Relaxed structures from a DFT study of Pd at the Σ3 (112)[1-10] symmetric tilt grain boundary in fcc Cu

They can include metastable forms and reference structures, such as a clean host or a free molecule. Learned potentials proposed many of the starting structures, and made any amorphous part.

A slab (Cu231Pd), relaxed in r2SCAN with the first 20 atoms held:
232
Lattice="5.0567 6.1932 0 -5.0567 6.1932 0 0 0 54.39" pbc="T T F"
Cu -2.526 3.67 26.237
Cu 0.003 3.67 26.237
Cu 2.531 3.67 26.237
Cu 0.003 9.863 26.237
Cu -3.79 5.796 26.675
Cu -1.262 5.796 26.675
Cu 1.267 5.796 26.675
Cu 3.795 5.796 26.675
Cu -1.262 1.969 27.656
Cu 1.267 1.969 27.656
Cu -1.262 8.162 27.656
Cu 1.267 8.162 27.656
Cu 0.003 0.103 28.703
Cu -1.262 4.193 28.675
Cu 1.267 4.193 28.675
Cu -2.526 6.297 28.703
Cu 0.003 6.297 28.703
Cu 2.531 6.297 28.703
Cu -1.262 10.386 28.675
Cu 1.267 10.386 28.675
Cu -1.276 3.773 6.472
Cu 1.252 3.773 6.472
Cu -1.276 9.966 6.472
Cu 1.252 9.966 6.472
Cu -2.54 5.8 7.1
Cu -0.012 5.8 7.1
Cu 2.516 5.8 7.1
Cu -0.012 11.993 7.1
Cu -1.277 1.65 7.755
Cu 1.252 1.65 7.755
Cu -1.277 7.843 7.755
Cu 1.252 7.843 7.755
Cu -2.541 3.701 8.555
Cu -0.013 3.701 8.555
Cu 2.516 3.701 8.555
Cu -0.013 9.895 8.555
Cu -3.805 5.802 9.267
Cu -1.276 5.802 9.267
Cu 1.252 5.802 9.267
Cu 3.78 5.802 9.267
Cu -0.011 1.665 9.986
Cu -2.54 7.858 9.986
Cu -0.011 7.858 9.986
Cu 2.517 7.858 9.986
Cu -1.275 3.734 10.724
Cu 1.254 3.734 10.724
Cu -1.275 9.928 10.724
Cu 1.254 9.928 10.724
Cu -2.538 5.798 11.454
Cu -0.009 5.798 11.454
Cu 2.519 5.798 11.454
Cu -0.009 11.992 11.454
Cu -1.273 1.668 12.179
Cu 1.255 1.668 12.179
Cu -1.273 7.861 12.179
Cu 1.255 7.861 12.179
Cu -2.537 3.732 12.913
Cu -0.009 3.732 12.913
Cu 2.52 3.732 12.913
Cu -0.009 9.925 12.913
Cu -3.801 5.796 13.645
Cu -1.272 5.796 13.645
Cu 1.256 5.796 13.645
Cu 3.785 5.796 13.645
Cu -0.007 1.666 14.372
Cu -2.535 7.859 14.372
Cu -0.007 7.859 14.372
Cu 2.522 7.859 14.372
Cu -1.27 3.729 15.102
Cu 1.258 3.729 15.102
Cu -1.27 9.922 15.102
Cu 1.258 9.922 15.102
Cu -2.533 5.792 15.834
Cu -0.005 5.792 15.833
Cu 2.523 5.792 15.834
Cu -0.005 11.985 15.833
Cu -1.269 1.662 16.56
Cu 1.259 1.662 16.56
Cu -1.269 7.856 16.56
Cu 1.259 7.856 16.56
Cu -2.533 3.725 17.296
Cu -0.005 3.725 17.296
Cu 2.524 3.725 17.296
Cu -0.005 9.918 17.296
Cu -3.796 5.787 18.023
Cu -1.267 5.787 18.023
Cu 1.261 5.787 18.023
Cu 3.789 5.787 18.023
Cu -0.002 1.659 18.746
Cu -2.53 7.852 18.746
Cu -0.002 7.852 18.746
Cu 2.526 7.852 18.746
Cu -1.266 3.721 19.495
Cu 1.263 3.721 19.495
Cu -1.266 9.915 19.495
Cu 1.263 9.915 19.495
Cu -2.53 5.782 20.211
Cu -0.001 5.782 20.211
Cu 2.527 5.782 20.211
Cu -0.001 11.976 20.211
Cu -1.265 1.655 20.929
Cu 1.264 1.655 20.929
Cu -1.265 7.848 20.929
Cu 1.264 7.848 20.929
Cu -2.528 3.716 21.702
Cu 0 3.716 21.702
Cu 2.528 3.716 21.702
Cu 0 9.91 21.702
Cu -3.792 5.774 22.392
Cu -1.263 5.774 22.392
Cu 1.265 5.774 22.392
Cu 3.793 5.774 22.392
Cu 0.002 1.652 23.105
Cu -2.527 7.845 23.105
Cu 0.002 7.845 23.105
Cu 2.53 7.845 23.105
Cu -1.262 3.711 23.931
Cu 1.266 3.711 23.931
Cu -1.262 9.904 23.931
Cu 1.266 9.904 23.931
Cu -2.526 5.763 24.555
Cu 0.003 5.763 24.555
Cu 2.531 5.763 24.555
Cu 0.003 11.956 24.555
Cu -1.26 1.648 25.266
Cu 1.268 1.648 25.266
Cu -1.26 7.841 25.266
Cu 1.268 7.841 25.266
Cu 0.004 2.363 29.819
Cu -2.525 8.556 29.82
Cu 0.004 8.556 29.82
Cu 2.532 8.556 29.82
Cu -3.788 6.605 30.742
Cu -1.26 6.604 30.742
Cu 1.268 6.604 30.742
Cu 3.797 6.604 30.742
Cu -2.523 4.52 31.043
Cu 0.005 4.52 31.043
Cu 2.534 4.52 31.044
Cu 0.005 10.714 31.043
Cu -1.259 2.55 32.007
Cu 1.269 2.55 32.007
Cu -1.259 8.743 32.007
Cu 1.269 8.743 32.007
Cu 0.004 0.493 32.82
Cu -2.525 6.687 32.82
Cu 0.004 6.687 32.82
Cu 2.532 6.687 32.82
Cu -1.262 4.624 33.36
Cu 1.267 4.624 33.36
Cu -1.261 10.817 33.36
Cu 1.267 10.817 33.36
Cu 0.002 2.586 34.195
Cu -2.526 8.779 34.194
Cu 0.003 8.779 34.195
Cu 2.531 8.779 34.195
Cu -3.791 6.708 34.951
Cu -1.262 6.707 34.951
Cu 1.266 6.708 34.951
Cu 3.794 6.708 34.951
Cu -2.528 4.647 35.605
Cu 0 4.647 35.605
Cu 2.529 4.647 35.605
Cu 0 10.84 35.605
Cu -1.264 2.591 36.382
Cu 1.264 2.591 36.381
Cu -1.264 8.785 36.381
Cu 1.264 8.785 36.382
Cu -0.001 0.524 37.118
Cu -2.53 6.717 37.118
Cu -0.002 6.717 37.118
Cu 2.527 6.717 37.117
Cu -3.795 4.656 37.818
Cu -1.267 4.656 37.818
Cu 1.262 4.656 37.817
Cu 3.79 4.656 37.817
Cu -0.002 2.596 38.567
Cu -2.531 8.789 38.568
Cu -0.003 8.789 38.567
Cu 2.526 8.788 38.568
Cu -3.797 6.724 39.301
Cu -1.268 6.724 39.301
Cu 1.261 6.724 39.299
Cu 3.788 6.724 39.299
Cu -2.533 4.661 40.016
Cu -0.004 4.662 40.018
Cu 2.523 4.663 40.017
Cu -0.006 10.855 40.017
Cu -1.268 2.599 40.754
Cu 1.259 2.601 40.754
Cu -1.271 8.794 40.754
Cu 1.257 8.792 40.754
Cu -0.007 0.535 41.486
Cu -2.535 6.727 41.486
Cu -0.006 6.728 41.485
Cu 2.522 6.728 41.487
Cu -3.8 4.664 42.211
Cu -1.27 4.664 42.211
Cu 1.259 4.666 42.217
Cu 3.784 4.665 42.217
Cu -0.004 2.604 42.946
Cu -2.535 8.797 42.946
Cu -0.01 8.797 42.947
Cu 2.521 8.798 42.938
Cu -3.8 6.733 43.673
Cu -1.274 6.733 43.673
Cu 1.255 6.732 43.674
Cu 3.784 6.732 43.674
Cu -2.538 4.669 44.402
Cu -0.009 4.667 44.407
Cu 2.519 4.663 44.418
Cu -0.01 10.86 44.407
Cu -1.275 2.604 45.121
Cu 1.251 2.608 45.134
Cu -1.271 8.802 45.133
Cu 1.256 8.797 45.121
Cu -0.005 0.514 45.845
Cu -0.013 6.708 45.845
Cu 2.519 6.7 45.843
Cu -2.538 6.695 45.855
Cu -1.28 4.634 46.624
Cu 1.228 4.674 46.641
Cu 3.81 4.674 46.641
Cu 1.261 10.827 46.624
Cu -0.045 2.595 47.31
Cu 0.027 8.789 47.31
Cu 2.52 8.792 47.294
Pd -2.537 8.797 47.41
Cu 1.268 6.766 47.938
Cu 3.771 6.766 47.938
Cu -3.842 6.691 47.953
Cu -1.232 6.691 47.953

A slab (Cu231Pd), relaxed in r2SCAN with the first 20 atoms held:
232
Lattice="5.0567 6.1932 0 -5.0567 6.1932 0 0 0 54.39" pbc="T T F"
Cu -2.526 3.67 26.237
Cu 0.003 3.67 26.237
Cu 2.531 3.67 26.237
Cu 0.003 9.863 26.237
Cu -3.79 5.796 26.675
Cu -1.262 5.796 26.675
Cu 1.267 5.796 26.675
Cu 3.795 5.796 26.675
Cu -1.262 1.969 27.656
Cu 1.267 1.969 27.656
Cu -1.262 8.162 27.656
Cu 1.267 8.162 27.656
Cu 0.003 0.103 28.703
Cu -1.262 4.193 28.675
Cu 1.267 4.193 28.675
Cu -2.526 6.297 28.703
Cu 0.003 6.297 28.703
Cu 2.531 6.297 28.703
Cu -1.262 10.386 28.675
Cu 1.267 10.386 28.675
Cu -1.274 3.758 6.446
Cu 1.251 3.763 6.418
Cu -1.271 9.957 6.419
Cu 1.254 9.951 6.447
Cu -2.538 5.783 7.075
Cu -0.005 5.785 7.061
Cu 2.518 5.794 7.055
Cu -0.015 11.978 7.062
Cu -1.278 1.638 7.721
Cu 1.232 1.638 7.678
Cu -1.253 7.831 7.677
Cu 1.257 7.831 7.721
Cu -2.538 3.681 8.533
Cu -0.001 3.686 8.525
Cu 2.518 3.735 8.492
Cu -0.02 9.878 8.525
Cu -3.826 5.757 9.233
Cu -1.252 5.758 9.232
Cu 1.258 5.801 9.24
Cu 3.779 5.801 9.24
Cu -0.048 1.662 9.966
Pd -2.539 7.856 9.952
Cu 0.027 7.854 9.967
Cu 2.518 7.854 9.97
Cu -1.275 3.731 10.712
Cu 1.237 3.768 10.715
Cu 1.257 9.923 10.712
Cu -1.255 9.961 10.715
Cu -0.012 5.809 11.443
Cu 2.52 5.809 11.441
Cu -0.003 12.002 11.442
Cu -2.536 5.771 11.465
Cu -1.275 1.672 12.175
Cu 1.241 1.675 12.2
Cu -1.256 7.867 12.199
Cu 1.26 7.865 12.175
Cu -2.535 3.73 12.913
Cu -0.012 3.741 12.908
Cu 2.521 3.736 12.901
Cu -0.003 9.934 12.909
Cu -3.8 5.8 13.647
Cu -1.27 5.8 13.647
Cu 1.257 5.801 13.636
Cu 3.785 5.801 13.636
Cu -0.01 1.672 14.373
Cu -2.534 7.866 14.375
Cu -0.001 7.864 14.373
Cu 2.522 7.862 14.373
Cu -1.27 3.733 15.104
Cu 1.259 3.733 15.096
Cu -1.269 9.927 15.096
Cu 1.26 9.926 15.104
Cu -2.532 5.796 15.835
Cu -0.002 5.796 15.833
Cu 2.524 5.794 15.829
Cu -0.006 11.989 15.832
Cu -1.269 1.665 16.562
Cu 1.26 1.666 16.56
Cu -1.267 7.86 16.561
Cu 1.261 7.859 16.562
Cu -2.532 3.729 17.299
Cu -0.002 3.729 17.294
Cu 2.525 3.729 17.294
Cu -0.005 9.922 17.294
Cu -3.796 5.79 18.023
Cu -1.266 5.79 18.023
Cu 1.263 5.79 18.022
Cu 3.789 5.79 18.023
Cu -0.001 1.662 18.746
Cu -2.53 7.855 18.745
Cu -0.001 7.855 18.746
Cu 2.527 7.855 18.747
Cu -1.264 3.724 19.495
Cu 1.264 3.724 19.494
Cu -1.265 9.917 19.494
Cu 1.263 9.917 19.495
Cu -2.529 5.785 20.211
Cu 0 5.785 20.21
Cu 2.528 5.785 20.211
Cu -0.001 11.978 20.21
Cu -1.264 1.657 20.929
Cu 1.264 1.658 20.929
Cu -1.264 7.851 20.929
Cu 1.264 7.851 20.93
Cu -2.528 3.718 21.701
Cu 0 3.719 21.702
Cu 2.529 3.718 21.702
Cu 0 9.912 21.702
Cu -3.791 5.776 22.391
Cu -1.263 5.776 22.392
Cu 1.266 5.776 22.392
Cu 3.794 5.775 22.392
Cu 0.002 1.654 23.105
Cu -2.526 7.846 23.104
Cu 0.002 7.847 23.104
Cu 2.531 7.846 23.105
Cu -1.262 3.712 23.931
Cu 1.267 3.712 23.931
Cu -1.262 9.905 23.931
Cu 1.267 9.905 23.931
Cu -2.526 5.764 24.555
Cu 0.003 5.764 24.556
Cu 2.531 5.764 24.555
Cu 0.003 11.957 24.556
Cu -1.26 1.649 25.266
Cu 1.268 1.649 25.266
Cu -1.26 7.842 25.266
Cu 1.268 7.842 25.266
Cu 0.004 2.363 29.82
Cu -2.524 8.557 29.82
Cu 0.004 8.557 29.82
Cu 2.533 8.557 29.82
Cu -3.788 6.605 30.742
Cu -1.26 6.605 30.742
Cu 1.268 6.605 30.742
Cu 3.797 6.605 30.742
Cu -2.523 4.521 31.043
Cu 0.005 4.521 31.043
Cu 2.534 4.521 31.043
Cu 0.005 10.714 31.043
Cu -1.259 2.551 32.007
Cu 1.27 2.551 32.007
Cu -1.259 8.744 32.007
Cu 1.27 8.744 32.007
Cu 0.004 0.495 32.82
Cu -2.524 6.688 32.82
Cu 0.004 6.688 32.82
Cu 2.533 6.688 32.82
Cu -1.261 4.624 33.361
Cu 1.268 4.625 33.361
Cu -1.26 10.818 33.361
Cu 1.268 10.818 33.361
Cu 0.004 2.587 34.195
Cu -2.525 8.78 34.196
Cu 0.004 8.78 34.196
Cu 2.532 8.78 34.195
Cu -3.79 6.709 34.952
Cu -1.261 6.709 34.952
Cu 1.267 6.709 34.952
Cu 3.795 6.709 34.952
Cu -2.527 4.648 35.605
Cu 0.001 4.648 35.605
Cu 2.53 4.648 35.605
Cu 0.002 10.841 35.605
Cu -1.263 2.593 36.382
Cu 1.265 2.593 36.382
Cu -1.263 8.786 36.382
Cu 1.265 8.786 36.382
Cu 0 0.524 37.119
Cu -2.529 6.718 37.119
Cu 0 6.718 37.119
Cu 2.528 6.718 37.119
Cu -3.794 4.657 37.818
Cu -1.266 4.657 37.818
Cu 1.263 4.657 37.818
Cu 3.791 4.657 37.818
Cu -0.001 2.596 38.568
Cu -2.53 8.789 38.568
Cu -0.001 8.789 38.568
Cu 2.527 8.789 38.568
Cu -3.795 6.724 39.301
Cu -1.266 6.724 39.301
Cu 1.262 6.724 39.301
Cu 3.791 6.724 39.301
Cu -2.532 4.662 40.019
Cu -0.003 4.662 40.019
Cu 2.525 4.662 40.019
Cu -0.003 10.855 40.019
Cu -1.268 2.6 40.755
Cu 1.26 2.6 40.755
Cu -1.268 8.794 40.755
Cu 1.26 8.794 40.755
Cu -0.005 0.534 41.486
Cu -2.533 6.728 41.486
Cu -0.005 6.728 41.486
Cu 2.523 6.728 41.487
Cu -3.798 4.665 42.216
Cu -1.269 4.665 42.216
Cu 1.259 4.665 42.216
Cu 3.787 4.665 42.216
Cu -0.006 2.603 42.944
Cu -2.534 8.796 42.944
Cu -0.006 8.796 42.944
Cu 2.523 8.796 42.944
Cu -3.799 6.732 43.674
Cu -1.271 6.732 43.674
Cu 1.257 6.731 43.675
Cu 3.786 6.732 43.674
Cu -2.536 4.663 44.412
Cu -0.008 4.663 44.412
Cu 2.52 4.663 44.412
Cu -0.008 10.856 44.412
Cu -1.273 2.607 45.131
Cu 1.256 2.607 45.131
Cu -1.273 8.8 45.131
Cu 1.256 8.8 45.131
Cu -0.009 0.506 45.844
Cu -2.537 6.7 45.844
Cu -0.009 6.7 45.844
Cu 2.519 6.7 45.844
Cu -1.273 4.648 46.644
Cu 1.255 4.648 46.644
Cu 3.783 4.648 46.644
Cu 1.255 10.842 46.644
Cu -0.008 2.605 47.299
Cu -2.537 8.798 47.299
Cu -0.008 8.798 47.299
Cu 2.52 8.798 47.299
Cu -3.801 6.772 47.928
Cu -1.272 6.772 47.928
Cu 1.256 6.772 47.928
Cu 3.784 6.772 47.928
